Relaxed structures: Pnma TiSi(001) on Fm-3m Co(111)

2 cells of TiSi(001) on 9 of Co(111), with [010] along [10-1]; the film is strained by +2.4% and −1.0% in the plane and −0.3% along its normal. The learned potential PET-MAD placed the film on the substrate, for up to three pairs of terminations. DFT then relaxed up to 6 Å on each side of the interface, with the rest of the substrate held and the rest of the film rigid, and the same atoms of each slab alone.

The interface (54 Co, 20 Si and 20 Ti atoms), relaxed in r2SCAN+rVV10:
94
Lattice="7.4294 0 0 -3.7147 6.4341 0 0 0 35.84" pbc="T T F"
Co 1.238 0.715 6.511
Co 3.715 0.715 6.511
Co 6.191 0.715 6.511
Co 0 2.86 6.511
Co 2.477 2.86 6.511
Co 4.953 2.86 6.511
Co -1.238 5.004 6.511
Co 1.238 5.004 6.511
Co 3.715 5.004 6.511
Co 0 1.43 8.533
Co 2.477 1.43 8.533
Co 4.953 1.43 8.533
Co -1.238 3.575 8.533
Co 1.238 3.575 8.533
Co 3.715 3.575 8.533
Co -2.477 5.719 8.533
Co 0 5.719 8.533
Co 2.476 5.719 8.533
Co 0 0 10.555
Co 2.477 0 10.555
Co 4.953 0 10.555
Co -1.238 2.145 10.555
Co 1.238 2.145 10.555
Co 3.715 2.145 10.555
Co -2.477 4.289 10.555
Co 0 4.289 10.555
Co 2.476 4.289 10.555
Co 1.24 0.701 12.562
Co 3.716 0.714 12.551
Co 6.191 0.701 12.561
Co 0.001 2.852 12.56
Co 2.48 2.854 12.566
Co 4.951 2.855 12.565
Co -1.245 5.014 12.571
Co 1.247 5.014 12.571
Co 3.715 5.002 12.595
Co 0.003 1.367 14.559
Co 2.468 1.399 14.565
Co 4.966 1.402 14.564
Co -1.232 3.597 14.559
Co 1.239 3.596 14.559
Co 3.718 3.558 14.618
Co 0.002 5.728 14.572
Co -2.489 5.701 14.675
Co 2.494 5.703 14.674
Co -1.194 2.144 16.44
Co 1.199 2.144 16.44
Co 3.717 2.038 16.491
Co 0.005 4.346 16.56
Co -1.222 6.38 16.616
Co 1.228 6.38 16.616
Co 2.469 4.209 16.654
Co 4.967 4.208 16.655
Co 3.718 6.408 16.888
Si 0.005 3.038 18.387
Si 3.719 3.28 18.453
Ti 1.929 1.423 18.551
Ti 5.507 1.424 18.552
Si 0.003 6.278 19.281
Si 3.717 6.31 19.377
Ti -1.783 4.538 19.476
Ti 1.789 4.538 19.475
Ti 0 2.208 20.827
Ti 3.715 2.208 20.834
Si 1.865 0.39 20.912
Si 5.566 0.389 20.912
Si -1.855 3.64 21.913
Si 1.859 3.64 21.913
Ti 0.001 5.426 21.999
Ti 3.716 5.431 22.003
Ti 1.86 1.277 23.312
Ti 5.576 1.277 23.312
Si 0.004 3.074 23.369
Si 3.718 3.074 23.369
Si 0.003 6.29 24.427
Si 3.717 6.29 24.427
Ti -1.86 4.497 24.493
Ti 1.855 4.497 24.493
Si 1.858 0.422 25.832
Si 5.573 0.422 25.832
Ti 0.002 2.213 25.794
Ti 3.716 2.213 25.794
Si -1.857 3.622 26.906
Si 1.858 3.622 26.906
Ti 0.003 5.418 26.934
Ti 3.718 5.418 26.934
Ti 1.858 1.247 28.241
Ti 5.573 1.247 28.241
Si -0.002 3.058 28.449
Si 3.713 3.058 28.449
Ti -1.86 4.687 29.28
Ti 1.855 4.687 29.28
Si -0.001 6.355 29.374
Si 3.714 6.355 29.374

The strained slab of Pnma TiSi(001) alone (20 Si and 20 Ti atoms), relaxed in r2SCAN+rVV10:
40
Lattice="7.4294 0 0 -3.7147 6.4341 0 0 0 24" pbc="T T F"
Si 0.008 3.12 6.486
Si 3.722 3.12 6.486
Ti 1.864 1.46 6.575
Ti 5.579 1.46 6.575
Si 0.006 6.297 7.41
Si 3.721 6.297 7.41
Ti -1.851 4.433 7.649
Ti 1.864 4.433 7.649
Si 1.861 0.383 8.966
Si 5.576 0.384 8.966
Ti 0.003 2.184 8.951
Ti 3.718 2.184 8.951
Si -1.853 3.617 10.05
Si 1.861 3.617 10.05
Ti 0.003 5.415 10.069
Ti 3.718 5.415 10.069
Ti 1.862 1.25 11.396
Ti 5.577 1.25 11.396
Si 0.005 3.054 11.471
Si 3.72 3.054 11.471
Si 0.004 6.27 12.528
Si 3.719 6.27 12.528
Ti -1.858 4.477 12.595
Ti 1.856 4.477 12.595
Si 1.859 0.402 13.934
Si 5.574 0.402 13.934
Ti 0.003 2.193 13.896
Ti 3.718 2.193 13.896
Si -1.855 3.602 15.008
Si 1.86 3.602 15.008
Ti 0.004 5.399 15.036
Ti 3.719 5.399 15.036
Ti 1.859 1.227 16.343
Ti 5.574 1.227 16.343
Si 0 3.038 16.55
Si 3.714 3.038 16.55
Ti -1.858 4.667 17.382
Ti 1.856 4.667 17.382
Si 0.001 6.335 17.476
Si 3.715 6.335 17.476
